Relaxed crystal structures

Ca2AuAs (R-3m), relaxed in r2SCAN+rVV10:
{"group": "R-3m", "cell": {"a": 4.392, "c": 19.314}, "sites": [["Ca", "6c", 0, 0, 0.2596], ["Au", "3b", 0, 0, 0.5], ["As", "3a", 0, 0, 0]]}
